Relaxed structures from a DFT study of these cases:
- tetrakis(dimethylamido)hafnium adsorbed on a full inhibitor layer of benzotriazole (bound by benzotriazole → C6H5N3*; 1.9 per nm²) on bare Ru(0001)
- the reaction [C6H4N3]H* + Hf(NMe2)4 → [C6H4N3]Hf(NMe2)3* + HNMe2 (Hf(NMe2)4 = tetrakis(dimethylamido)hafnium) at a full inhibitor layer of benzotriazole (bound by benzotriazole → C6H5N3*; 1.9 per nm²) on bare Ru(0001)
- the reaction Hf(NMe2)4 → Hf(NMe2)3* + NMe2* (Hf(NMe2)4 = tetrakis(dimethylamido)hafnium) at a full inhibitor layer of benzotriazole (bound by benzotriazole → C6H5N3*; 1.9 per nm²) on bare Ru(0001)
- the reaction Hf(NMe2)4 → C8H23HfN4* + H* (by C-H scission; Hf(NMe2)4 = tetrakis(dimethylamido)hafnium) at a full inhibitor layer of benzotriazole (bound by benzotriazole → C6H5N3*; 1.9 per nm²) on bare Ru(0001)
- tetrakis(dimethylamido)hafnium adsorbed on a full inhibitor layer of benzotriazole (bound by benzotriazole → C6H5N3*; 1.9 per nm²), less one molecule per cell, on bare Ru(0001)
- the reaction Hf(NMe2)4 → C8H23HfN4* + H* (by C-H scission; Hf(NMe2)4 = tetrakis(dimethylamido)hafnium) at a full inhibitor layer of benzotriazole (bound by benzotriazole → C6H5N3*; 1.9 per nm²), less one molecule per cell, on bare Ru(0001)

They can include metastable forms and reference structures, such as a clean host or a free molecule. Learned potentials proposed many of the starting structures, and made any amorphous part.

A slab (C26H39HfN13Ru100), relaxed in r2SCAN+rVV10 with the first 50 atoms held:
179
Lattice="13.485 0 0 -6.7425 11.6784 0 0 0 27.5" pbc="T T F"
Ru 0 1.557 6
Ru 2.697 1.557 6
Ru 5.394 1.557 6
Ru 8.091 1.557 6
Ru 10.788 1.557 6
Ru -1.349 3.893 6
Ru 1.348 3.893 6
Ru 4.045 3.893 6
Ru 6.742 3.893 6
Ru 9.439 3.893 6
Ru -2.697 6.229 6
Ru 0 6.229 6
Ru 2.697 6.229 6
Ru 5.394 6.229 6
Ru 8.091 6.229 6
Ru -4.046 8.564 6
Ru -1.349 8.564 6
Ru 1.348 8.564 6
Ru 4.045 8.564 6
Ru 6.742 8.564 6
Ru -5.394 10.9 6
Ru -2.697 10.9 6
Ru 0 10.9 6
Ru 2.697 10.9 6
Ru 5.394 10.9 6
Ru 1.348 0.779 8.126
Ru 4.045 0.779 8.126
Ru 6.742 0.779 8.126
Ru 9.439 0.779 8.126
Ru 12.136 0.779 8.126
Ru 0 3.114 8.126
Ru 2.697 3.114 8.126
Ru 5.394 3.114 8.126
Ru 8.091 3.114 8.126
Ru 10.788 3.114 8.126
Ru -1.349 5.45 8.126
Ru 1.348 5.45 8.126
Ru 4.045 5.45 8.126
Ru 6.742 5.45 8.126
Ru 9.439 5.45 8.126
Ru -2.697 7.786 8.126
Ru 0 7.786 8.126
Ru 2.697 7.786 8.126
Ru 5.394 7.786 8.126
Ru 8.091 7.786 8.126
Ru -4.046 10.121 8.126
Ru -1.349 10.121 8.126
Ru 1.348 10.121 8.126
Ru 4.045 10.121 8.126
Ru 6.742 10.121 8.126
Ru 0.033 1.583 10.243
Ru 5.403 1.554 10.221
Ru 10.779 1.558 10.238
Ru -1.314 3.901 10.227
Ru 1.344 3.88 10.24
Ru 4.047 3.888 10.237
Ru 9.45 3.874 10.237
Ru -2.664 6.229 10.238
Ru 2.708 6.224 10.228
Ru 5.401 6.254 10.25
Ru 8.077 6.25 10.205
Ru 1.351 8.542 10.226
Ru -1.355 8.558 10.248
Ru 4.075 8.575 10.238
Ru -5.393 10.906 10.24
Ru -0.023 10.93 10.243
Ru 2.736 10.924 10.207
Ru 2.715 1.562 10.272
Ru 8.063 1.565 10.296
Ru 6.737 3.883 10.26
Ru -0.001 6.235 10.287
Ru -4.038 8.574 10.262
Ru 6.728 8.558 10.267
Ru -2.677 10.917 10.276
Ru 5.405 10.865 10.252
Ru 12.153 0.776 12.231
Ru 9.417 5.48 12.244
Ru 1.38 10.138 12.184
Ru 1.337 0.741 12.346
Ru 4.025 0.751 12.339
Ru 9.464 0.764 12.296
Ru 10.78 3.06 12.294
Ru 4.071 5.438 12.279
Ru 1.387 5.459 12.282
Ru 6.784 5.493 12.306
Ru -2.684 7.751 12.335
Ru 2.713 7.758 12.281
Ru 8.095 7.814 12.298
Ru -4 10.117 12.282
Ru 6.818 10.163 12.349
Ru 0.03 3.094 12.359
Ru 2.612 3.09 12.376
Ru 8.136 3.14 12.404
Ru 5.363 3.216 12.409
Ru 0.052 7.817 12.365
Ru 5.346 7.872 12.417
Ru -1.327 10.094 12.389
Ru 6.79 0.736 12.517
Ru -1.338 5.556 12.462
Ru 4.096 10.2 12.515
N 5.36 1.663 13.628
N -1.312 3.927 13.586
N 4.476 4.336 13.97
N 4.331 8.854 14.046
N -6.062 11.311 14.039
N 3.02 11.262 13.994
N -2.405 6.465 14.078
C 1.829 10.506 14.234
H 12.391 0.819 14.329
H 1.957 5.109 14.271
C 9.934 5.64 14.286
C 8.611 6.229 14.258
N 3.014 8.239 14.326
C 1.868 9.067 14.315
N 11.16 3.421 14.362
C 3.4 3.503 14.386
C 10.002 4.192 14.376
C 7.396 5.458 14.446
H -4.188 10.293 14.351
C 0.566 11.267 14.402
C 2.084 4.039 14.539
H 8.569 7.313 14.451
C 0.608 8.317 14.461
C -0.659 10.476 14.53
C 8.789 3.414 14.583
C 7.534 4.035 14.619
C -0.612 9.066 14.573
H 5.023 4.697 14.749
N 4.804 1.49 14.812
H 3.531 11.556 14.823
C 13.118 0.189 14.884
H 6.555 5.964 14.915
H -1.852 6.642 14.914
H -1.499 8.561 14.928
C -5.065 10.689 14.905
H 8.923 2.405 14.954
H 6.694 3.458 14.985
H 0.681 7.366 14.982
H -1.515 10.976 14.966
H 7.38 0.462 15.056
C 3.74 2.293 15.134
H -5.513 9.852 15.447
H 5.815 11.059 15.373
C 1.216 3.531 15.534
H 0.055 0.85 15.648
H -4.659 11.422 15.61
H 0.233 3.965 15.659
H 2.687 6.224 15.757
C 2.927 1.946 16.21
Hf 4.554 8.653 16.178
C 1.686 2.565 16.402
H 7.12 7.086 16.572
H 3.449 4.925 16.7
C 3.086 5.962 16.733
H 8.377 8.324 16.733
H 11.065 0.152 16.811
H 9.298 0.287 16.821
H 3.249 1.136 16.854
N 3.292 9.997 17.048
N 4.136 6.884 17.093
C 7.408 7.979 17.129
N 6.384 9.002 17.051
H 1.178 10.028 17.118
H 1.067 2.252 17.236
C 3.41 11.424 17.257
H 1.913 8.447 17.43
H 2.261 5.977 17.466
C 2.03 9.52 17.595
H -5.817 10.59 17.628
C 6.72 10.111 17.92
H 5.944 10.877 17.908
H 7.586 7.673 18.171
H 3.431 11.676 18.328
H 5.172 5.536 18.357
C 4.69 6.524 18.388
H 5.425 7.255 18.722
H 1.965 9.704 18.677
H 6.839 9.774 18.961
H 3.897 6.471 19.148

A slab (C26H39HfN13Ru100), relaxed in r2SCAN+rVV10 with the first 50 atoms held:
179
Lattice="13.485 0 0 -6.7425 11.6784 0 0 0 27.5" pbc="T T F"
Ru 0 1.557 6
Ru 2.697 1.557 6
Ru 5.394 1.557 6
Ru 8.091 1.557 6
Ru 10.788 1.557 6
Ru -1.349 3.893 6
Ru 1.348 3.893 6
Ru 4.045 3.893 6
Ru 6.742 3.893 6
Ru 9.439 3.893 6
Ru -2.697 6.229 6
Ru 0 6.229 6
Ru 2.697 6.229 6
Ru 5.394 6.229 6
Ru 8.091 6.229 6
Ru -4.046 8.564 6
Ru -1.349 8.564 6
Ru 1.348 8.564 6
Ru 4.045 8.564 6
Ru 6.742 8.564 6
Ru -5.394 10.9 6
Ru -2.697 10.9 6
Ru 0 10.9 6
Ru 2.697 10.9 6
Ru 5.394 10.9 6
Ru 1.348 0.779 8.126
Ru 4.045 0.779 8.126
Ru 6.742 0.779 8.126
Ru 9.439 0.779 8.126
Ru 12.136 0.779 8.126
Ru 0 3.114 8.126
Ru 2.697 3.114 8.126
Ru 5.394 3.114 8.126
Ru 8.091 3.114 8.126
Ru 10.788 3.114 8.126
Ru -1.349 5.45 8.126
Ru 1.348 5.45 8.126
Ru 4.045 5.45 8.126
Ru 6.742 5.45 8.126
Ru 9.439 5.45 8.126
Ru -2.697 7.786 8.126
Ru 0 7.786 8.126
Ru 2.697 7.786 8.126
Ru 5.394 7.786 8.126
Ru 8.091 7.786 8.126
Ru -4.046 10.121 8.126
Ru -1.349 10.121 8.126
Ru 1.348 10.121 8.126
Ru 4.045 10.121 8.126
Ru 6.742 10.121 8.126
Ru 10.787 1.548 10.246
Ru 5.407 1.555 10.219
Ru -1.312 3.899 10.217
Ru 4.051 3.88 10.239
Ru 9.451 3.867 10.238
Ru -2.662 6.229 10.236
Ru 2.706 6.212 10.206
Ru 5.405 6.248 10.245
Ru 8.078 6.25 10.208
Ru 1.34 8.546 10.203
Ru -1.362 8.56 10.245
Ru 4.077 8.575 10.225
Ru -0.031 10.936 10.244
Ru 2.741 10.929 10.213
Ru 0.018 1.572 10.26
Ru 2.708 1.562 10.299
Ru 8.073 1.556 10.311
Ru 1.35 3.883 10.258
Ru 6.748 3.885 10.255
Ru -0.001 6.228 10.273
Ru -4.037 8.587 10.261
Ru 6.727 8.569 10.282
Ru -5.389 10.891 10.262
Ru -2.692 10.914 10.286
Ru 5.41 10.88 10.262
Ru 9.427 5.473 12.239
Ru 2.692 7.751 12.222
Ru 1.38 10.136 12.168
Ru 1.339 0.781 12.311
Ru 12.157 0.769 12.262
Ru 10.803 3.055 12.295
Ru 4.072 5.424 12.271
Ru 1.391 5.478 12.273
Ru 6.797 5.49 12.31
Ru -2.687 7.751 12.34
Ru 0.049 7.813 12.343
Ru 8.101 7.815 12.287
Ru -4.018 10.098 12.3
Ru 3.999 0.745 12.368
Ru 9.487 0.754 12.353
Ru 0.064 3.08 12.37
Ru 2.626 3.131 12.361
Ru 8.15 3.133 12.423
Ru 5.377 3.231 12.393
Ru -1.324 5.554 12.446
Ru 5.33 7.844 12.4
Ru -1.349 10.089 12.391
Ru 6.779 10.119 12.411
Ru 6.802 0.724 12.503
Ru 4.081 10.207 12.477
N 5.337 1.662 13.566
N -1.258 3.932 13.584
N 4.556 4.343 13.961
N 4.245 8.783 13.971
N -2.377 6.449 14.068
N 3.062 11.193 14.097
N 2.98 8.193 14.219
C 1.848 10.467 14.2
N 11.216 3.418 14.346
C 9.974 5.611 14.277
C 8.655 6.186 14.271
C 1.847 9.014 14.273
C 10.053 4.168 14.366
C 0.58 8.283 14.434
C 0.582 11.236 14.37
H 0.506 0.69 14.468
C 7.442 5.418 14.459
H 8.626 7.258 14.462
C -0.652 10.463 14.521
N 4.564 1.37 14.612
C 8.846 3.379 14.581
C 3.469 3.651 14.556
C 7.587 3.991 14.623
C -0.627 9.052 14.56
N 6.755 10.294 14.605
H -4.832 11.249 14.607
H 5.147 4.781 14.66
H 2.366 5.479 14.725
H 8.994 2.369 14.947
H -1.814 6.62 14.899
H -1.52 8.562 14.919
C -5.874 11.432 14.932
H 7.409 0.452 14.998
C 3.632 2.302 15.043
H 6.751 3.413 14.994
H 6.634 5.925 14.979
H 0.649 7.336 14.965
H -5.048 9.079 14.999
H -1.502 10.977 14.954
C 2.4 4.44 15.059
H 6.855 8.235 15.064
H 11.357 1.208 15.326
C 7.379 9.16 15.299
H 4.854 7.145 15.4
Hf 4.605 10.39 15.536
H -0.613 1.819 15.958
C 1.553 3.971 16.041
H -5.848 11.613 16.01
C 2.794 1.894 16.095
H 1.92 11.235 16.215
C 11.946 1.308 16.256
H 0.744 4.589 16.41
H 7.352 9.31 16.389
H 2.969 0.91 16.515
C 4.813 7.319 16.474
C 1.797 2.711 16.591
N 4.679 8.728 16.78
H 1.884 8.823 16.819
N 12.162 0.028 16.893
H 11.377 2.015 16.882
H 3.967 6.735 16.874
H 5.727 6.907 16.939
N 2.48 10.846 16.966
H 1.194 2.37 17.422
C 1.73 9.68 17.471
H 0.658 9.899 17.546
H 9.645 1.141 17.561
H 0.45 0.572 17.916
C 9.281 0.213 17.997
C 12.942 0.131 18.092
C 4.693 8.859 18.224
H 8.294 0.393 18.44
H 2.098 9.423 18.462
H 4.467 9.876 18.538
H 6.362 10.83 18.539
H 5.674 8.582 18.647
H 3.957 8.187 18.693
H 12.45 0.772 18.845
H 3.227 11.594 18.788

A slab (C24H32HfN12Ru100), relaxed in r2SCAN+rVV10 with the first 50 atoms held:
169
Lattice="13.485 0 0 -6.7425 11.6784 0 0 0 27.5" pbc="T T F"
Ru 0 1.557 6
Ru 2.697 1.557 6
Ru 5.394 1.557 6
Ru 8.091 1.557 6
Ru 10.788 1.557 6
Ru -1.349 3.893 6
Ru 1.348 3.893 6
Ru 4.045 3.893 6
Ru 6.742 3.893 6
Ru 9.439 3.893 6
Ru -2.697 6.229 6
Ru 0 6.229 6
Ru 2.697 6.229 6
Ru 5.394 6.229 6
Ru 8.091 6.229 6
Ru -4.046 8.564 6
Ru -1.349 8.564 6
Ru 1.348 8.564 6
Ru 4.045 8.564 6
Ru 6.742 8.564 6
Ru -5.394 10.9 6
Ru -2.697 10.9 6
Ru 0 10.9 6
Ru 2.697 10.9 6
Ru 5.394 10.9 6
Ru 1.348 0.779 8.126
Ru 4.045 0.779 8.126
Ru 6.742 0.779 8.126
Ru 9.439 0.779 8.126
Ru 12.136 0.779 8.126
Ru 0 3.114 8.126
Ru 2.697 3.114 8.126
Ru 5.394 3.114 8.126
Ru 8.091 3.114 8.126
Ru 10.788 3.114 8.126
Ru -1.349 5.45 8.126
Ru 1.348 5.45 8.126
Ru 4.045 5.45 8.126
Ru 6.742 5.45 8.126
Ru 9.439 5.45 8.126
Ru -2.697 7.786 8.126
Ru 0 7.786 8.126
Ru 2.697 7.786 8.126
Ru 5.394 7.786 8.126
Ru 8.091 7.786 8.126
Ru -4.046 10.121 8.126
Ru -1.349 10.121 8.126
Ru 1.348 10.121 8.126
Ru 4.045 10.121 8.126
Ru 6.742 10.121 8.126
Ru 10.788 1.545 10.242
Ru 5.411 1.553 10.221
Ru -1.313 3.9 10.216
Ru 4.051 3.88 10.238
Ru 9.451 3.866 10.236
Ru -2.663 6.233 10.234
Ru 2.704 6.208 10.201
Ru 5.403 6.247 10.243
Ru 8.077 6.25 10.206
Ru -1.361 8.562 10.246
Ru 1.338 8.552 10.205
Ru 4.079 8.573 10.221
Ru -0.026 10.935 10.248
Ru 2.734 10.925 10.217
Ru 0.018 1.57 10.258
Ru 2.708 1.56 10.296
Ru 8.073 1.556 10.31
Ru 1.348 3.882 10.258
Ru 6.748 3.885 10.255
Ru -0.001 6.229 10.272
Ru -4.04 8.589 10.261
Ru 6.731 8.571 10.284
Ru -5.387 10.894 10.265
Ru -2.692 10.912 10.287
Ru 5.413 10.88 10.266
Ru 9.426 5.474 12.236
Ru 2.692 7.746 12.204
Ru 1.377 10.135 12.188
Ru 1.336 0.789 12.307
Ru 12.168 0.767 12.266
Ru 10.803 3.054 12.287
Ru 4.062 5.417 12.276
Ru 1.387 5.474 12.269
Ru 6.792 5.491 12.31
Ru -2.688 7.76 12.337
Ru 0.054 7.813 12.348
Ru 8.1 7.817 12.292
Ru -4.018 10.102 12.304
Ru 4 0.742 12.368
Ru 9.489 0.753 12.356
Ru 0.061 3.078 12.372
Ru 2.624 3.123 12.359
Ru 8.15 3.133 12.421
Ru 5.375 3.231 12.397
Ru -1.33 5.566 12.438
Ru 5.347 7.822 12.396
Ru -1.347 10.09 12.393
Ru 6.8 10.129 12.44
Ru 4.071 10.189 12.433
Ru 6.807 0.724 12.498
N 5.353 1.656 13.561
N -1.265 3.954 13.575
N 4.231 8.716 13.93
N 4.53 4.328 13.97
N -2.388 6.468 14.062
N 3.058 11.181 14.086
N 2.978 8.148 14.189
N 11.201 3.452 14.326
C 9.959 5.638 14.273
C 8.637 6.21 14.255
C 1.863 8.986 14.3
C 1.865 10.44 14.252
C 10.038 4.198 14.354
H 8.607 7.287 14.437
C 0.601 11.196 14.401
C 7.426 5.439 14.453
C 0.593 8.262 14.457
C -0.637 10.439 14.534
H 0.604 0.651 14.629
N 4.59 1.346 14.604
C 8.836 3.402 14.572
C 3.46 3.611 14.571
C 7.575 4.013 14.618
C -0.614 9.027 14.572
N 6.818 10.269 14.646
H 5.12 4.771 14.668
H 2.306 5.404 14.756
H -4.768 11.196 14.813
H 8.987 2.397 14.948
H -1.826 6.638 14.894
H -1.51 8.541 14.928
H 7.432 0.426 15.001
H 6.743 3.435 14.996
H 6.614 5.941 14.977
H 0.655 7.305 14.969
H -1.487 10.955 14.963
H 11.589 1.338 15.098
C 3.652 2.263 15.051
C 2.371 4.364 15.081
H 6.76 8.2 15.059
C -5.822 11.378 15.085
H -5.127 8.97 15.29
Hf 4.702 10.47 15.29
C 7.272 9.099 15.405
H 4.934 7.369 16.03
C 2.831 1.825 16.102
C 1.527 3.859 16.052
C 11.774 1.418 16.185
H -5.884 11.508 16.174
H -0.764 1.972 16.276
H 0.697 4.451 16.417
H 3.037 0.846 16.515
H 7.075 9.232 16.483
H 10.967 2.059 16.571
C 1.802 2.601 16.596
H 3.337 7.134 16.733
N 4.02 9.137 16.698
N 11.794 0.119 16.797
C 4.266 7.719 16.819
H 1.2 2.225 17.414
H 2.036 9.029 17.416
C 2.986 9.548 17.626
H 2.802 10.623 17.557
H 4.72 7.473 17.793
C 12.032 0.148 18.212
H 13.009 0.599 18.452
H 5.278 10.813 18.615
H 11.273 0.742 18.745
H 3.251 9.321 18.671

A slab (C20H34HfN10Ru100), relaxed in r2SCAN+rVV10 with the first 50 atoms held:
165
Lattice="13.485 0 0 -6.7425 11.6784 0 0 0 27.5" pbc="T T F"
Ru 0 1.557 6
Ru 2.697 1.557 6
Ru 5.394 1.557 6
Ru 8.091 1.557 6
Ru 10.788 1.557 6
Ru -1.349 3.893 6
Ru 1.348 3.893 6
Ru 4.045 3.893 6
Ru 6.742 3.893 6
Ru 9.439 3.893 6
Ru -2.697 6.229 6
Ru 0 6.229 6
Ru 2.697 6.229 6
Ru 5.394 6.229 6
Ru 8.091 6.229 6
Ru -4.046 8.564 6
Ru -1.349 8.564 6
Ru 1.348 8.564 6
Ru 4.045 8.564 6
Ru 6.742 8.564 6
Ru -5.394 10.9 6
Ru -2.697 10.9 6
Ru 0 10.9 6
Ru 2.697 10.9 6
Ru 5.394 10.9 6
Ru 1.348 0.779 8.126
Ru 4.045 0.779 8.126
Ru 6.742 0.779 8.126
Ru 9.439 0.779 8.126
Ru 12.136 0.779 8.126
Ru 0 3.114 8.126
Ru 2.697 3.114 8.126
Ru 5.394 3.114 8.126
Ru 8.091 3.114 8.126
Ru 10.788 3.114 8.126
Ru -1.349 5.45 8.126
Ru 1.348 5.45 8.126
Ru 4.045 5.45 8.126
Ru 6.742 5.45 8.126
Ru 9.439 5.45 8.126
Ru -2.697 7.786 8.126
Ru 0 7.786 8.126
Ru 2.697 7.786 8.126
Ru 5.394 7.786 8.126
Ru 8.091 7.786 8.126
Ru -4.046 10.121 8.126
Ru -1.349 10.121 8.126
Ru 1.348 10.121 8.126
Ru 4.045 10.121 8.126
Ru 6.742 10.121 8.126
Ru 5.395 1.547 10.232
Ru 10.797 1.564 10.233
Ru -1.311 3.901 10.21
Ru 4.039 3.881 10.244
Ru 9.432 3.871 10.241
Ru -2.67 6.235 10.239
Ru 2.706 6.216 10.235
Ru 8.063 6.244 10.209
Ru 1.348 8.53 10.214
Ru 4.074 8.572 10.21
Ru -0.032 10.922 10.228
Ru 2.741 10.917 10.218
Ru 5.401 10.885 10.248
Ru 0.043 1.589 10.283
Ru 2.687 1.567 10.278
Ru 8.076 1.569 10.285
Ru 1.347 3.863 10.272
Ru 6.74 3.89 10.26
Ru 0.001 6.222 10.259
Ru 5.404 6.25 10.285
Ru -4.047 8.573 10.264
Ru -1.358 8.574 10.252
Ru 6.733 8.56 10.266
Ru -5.385 10.916 10.255
Ru -2.699 10.91 10.259
Ru 1.363 10.129 12.186
Ru 4.074 0.77 12.279
Ru 9.484 0.776 12.287
Ru 12.168 0.768 12.26
Ru 5.413 3.073 12.269
Ru 10.781 3.071 12.281
Ru 4.056 5.429 12.264
Ru 1.374 5.471 12.272
Ru 9.411 5.481 12.252
Ru 2.654 7.742 12.293
Ru -2.688 7.761 12.323
Ru 0.029 7.823 12.339
Ru 8.055 7.813 12.306
Ru -4.044 10.1 12.294
Ru 6.773 10.111 12.268
Ru 6.789 0.737 12.393
Ru 8.09 3.129 12.441
Ru 2.724 3.169 12.433
Ru 6.747 5.472 12.368
Ru -1.344 5.574 12.441
Ru 5.375 7.81 12.408
Ru -1.35 10.154 12.411
Ru 1.331 0.733 12.466
Ru 0.072 3.079 12.459
Ru 4.035 10.241 12.463
N -1.34 3.935 13.54
N 3.9 8.644 13.626
N 3.034 11.298 14.022
N -2.384 6.52 14.054
C 1.78 10.646 14.241
H 5.163 3.254 14.349
N 11.134 3.454 14.331
C 9.995 4.256 14.347
C 9.95 5.706 14.284
C 8.633 6.31 14.27
N 2.777 8.294 14.34
C 1.684 9.214 14.306
C 0.367 8.558 14.421
C 0.582 11.518 14.385
H 3.977 5.461 14.514
C 7.411 5.564 14.502
H 8.611 7.397 14.451
C -0.8 9.427 14.536
H -4.877 9.914 14.484
C -0.694 10.84 14.536
N 3.087 3.516 14.563
C 8.774 3.491 14.565
N 1.206 0.239 14.651
C 7.534 4.145 14.661
H 2.209 5.445 14.701
H 6.266 10.593 14.669
H -3.587 11.118 14.735
H 4.285 1.798 14.847
H 12.621 0.628 14.917
H -1.839 6.75 14.882
H -1.708 8.993 14.94
H 3.529 11.609 14.855
H 7.474 0.733 14.994
H 8.907 2.499 14.981
C 4.323 2.883 14.976
C 3.122 4.913 14.98
H 6.589 6.077 14.992
H 0.368 7.647 15.02
C -4.61 10.854 15.015
H -1.5 11.408 14.983
H 6.719 3.6 15.106
C 6.622 11.526 15.142
Hf 1.419 2.324 15.158
H 0.198 5.24 15.332
H 4.567 3.117 16.021
H 3.264 4.997 16.068
H -4.649 10.634 16.09
N -0.034 3.321 16.165
C -0.257 4.747 16.196
H -1.333 4.975 16.169
H 6.652 11.358 16.229
H 3.739 0.373 16.461
H 11.544 2.691 16.808
N 2.364 1.898 16.994
C -0.889 2.652 17.124
H 0.147 5.203 17.115
H -0.602 1.605 17.245
C 3.423 0.961 17.318
H 4.317 1.48 17.702
H 1.436 3.509 18.001
H 3.114 0.256 18.106
H -0.817 3.119 18.117
C 2.179 2.735 18.172
H 3.123 3.227 18.459
H 1.864 2.139 19.044

A slab (C20H34HfN10Ru100), relaxed in r2SCAN+rVV10 with the first 50 atoms held:
165
Lattice="13.485 0 0 -6.7425 11.6784 0 0 0 27.5" pbc="T T F"
Ru 0 1.557 6
Ru 2.697 1.557 6
Ru 5.394 1.557 6
Ru 8.091 1.557 6
Ru 10.788 1.557 6
Ru -1.349 3.893 6
Ru 1.348 3.893 6
Ru 4.045 3.893 6
Ru 6.742 3.893 6
Ru 9.439 3.893 6
Ru -2.697 6.229 6
Ru 0 6.229 6
Ru 2.697 6.229 6
Ru 5.394 6.229 6
Ru 8.091 6.229 6
Ru -4.046 8.564 6
Ru -1.349 8.564 6
Ru 1.348 8.564 6
Ru 4.045 8.564 6
Ru 6.742 8.564 6
Ru -5.394 10.9 6
Ru -2.697 10.9 6
Ru 0 10.9 6
Ru 2.697 10.9 6
Ru 5.394 10.9 6
Ru 1.348 0.779 8.126
Ru 4.045 0.779 8.126
Ru 6.742 0.779 8.126
Ru 9.439 0.779 8.126
Ru 12.136 0.779 8.126
Ru 0 3.114 8.126
Ru 2.697 3.114 8.126
Ru 5.394 3.114 8.126
Ru 8.091 3.114 8.126
Ru 10.788 3.114 8.126
Ru -1.349 5.45 8.126
Ru 1.348 5.45 8.126
Ru 4.045 5.45 8.126
Ru 6.742 5.45 8.126
Ru 9.439 5.45 8.126
Ru -2.697 7.786 8.126
Ru 0 7.786 8.126
Ru 2.697 7.786 8.126
Ru 5.394 7.786 8.126
Ru 8.091 7.786 8.126
Ru -4.046 10.121 8.126
Ru -1.349 10.121 8.126
Ru 1.348 10.121 8.126
Ru 4.045 10.121 8.126
Ru 6.742 10.121 8.126
Ru 5.39 1.55 10.241
Ru 10.793 1.566 10.236
Ru -1.312 3.902 10.211
Ru 4.042 3.878 10.246
Ru 9.435 3.868 10.24
Ru -2.668 6.234 10.241
Ru 2.71 6.219 10.23
Ru 8.067 6.244 10.205
Ru 1.345 8.531 10.213
Ru 4.075 8.572 10.207
Ru -0.037 10.922 10.228
Ru 2.739 10.917 10.215
Ru 5.403 10.881 10.248
Ru 0.045 1.591 10.281
Ru 2.691 1.565 10.281
Ru 8.073 1.566 10.281
Ru 1.349 3.858 10.271
Ru 6.738 3.888 10.252
Ru -0.005 6.225 10.27
Ru 5.404 6.251 10.274
Ru -4.047 8.574 10.263
Ru -1.361 8.572 10.255
Ru 6.735 8.556 10.265
Ru -5.381 10.917 10.256
Ru -2.7 10.912 10.26
Ru 4.069 5.432 12.246
Ru 9.41 5.474 12.242
Ru 1.358 10.129 12.183
Ru 4.063 0.779 12.303
Ru 9.476 0.771 12.284
Ru 12.164 0.766 12.254
Ru 5.412 3.063 12.279
Ru 10.786 3.07 12.291
Ru 1.379 5.47 12.27
Ru 2.661 7.749 12.28
Ru -2.698 7.756 12.336
Ru 0.024 7.825 12.342
Ru 8.059 7.811 12.305
Ru -4.036 10.104 12.295
Ru 6.79 10.1 12.263
Ru 6.776 0.74 12.395
Ru 0.065 3.087 12.445
Ru 8.086 3.121 12.438
Ru 2.73 3.185 12.445
Ru 6.746 5.47 12.351
Ru 5.382 7.801 12.41
Ru -1.36 10.153 12.413
Ru 1.317 0.728 12.46
Ru -1.349 5.566 12.457
Ru 4.032 10.237 12.45
N -1.323 3.928 13.57
N 3.914 8.642 13.614
N 3.027 11.288 14.018
N -2.414 6.49 14.064
C 1.78 10.625 14.238
C 9.927 5.658 14.283
C 8.602 6.243 14.277
N 2.797 8.285 14.33
C 1.699 9.192 14.304
N 11.148 3.429 14.351
C 9.995 4.209 14.354
H 1.548 5.377 14.447
C 0.394 8.517 14.425
C 0.569 11.475 14.378
C 7.387 5.477 14.482
H 8.564 7.327 14.47
C -0.78 9.365 14.545
C -0.696 10.776 14.535
H 5.746 11.092 14.535
N 0.942 0.304 14.609
C 8.782 3.426 14.557
N 2.933 3.747 14.556
C 7.524 4.05 14.618
H 3.258 5.861 14.597
H 4.921 4.378 14.692
H 12.478 1.186 14.777
H 4.693 2.615 14.816
H 7.734 9.881 14.842
H -4.156 10.651 14.759
C 2.519 5.107 14.909
H -1.878 6.716 14.9
H -1.687 8.921 14.937
H 3.52 11.599 14.853
C 13.014 0.251 15.025
H 7.446 0.701 14.977
H 8.926 2.428 14.954
H 6.701 3.479 15.018
H 6.56 5.974 14.98
H 0.412 7.599 15.014
H -1.515 11.33 14.966
Hf 1.378 2.37 15.135
C 4.277 3.587 15.1
C -5.177 10.771 15.142
H 3.711 0.625 15.443
H -0.143 5.261 15.49
H 2.386 5.215 15.997
H 12.934 0.091 16.109
H 4.274 3.668 16.196
H -5.141 10.808 16.24
N 0.036 3.339 16.337
H -1.533 4.74 16.436
C -0.435 4.707 16.382
C 3.652 0.88 16.507
N 2.527 1.754 16.742
H 4.607 1.357 16.779
H 11.781 2.422 17.119
H -3.152 11.616 17.074
H -0.048 5.233 17.268
C -0.643 2.574 17.369
H -0.176 1.598 17.517
C 2.554 2.255 18.099
H 3.515 2.745 18.326
H 1.762 2.985 18.258
H -0.601 3.095 18.336
H 2.434 1.445 18.836
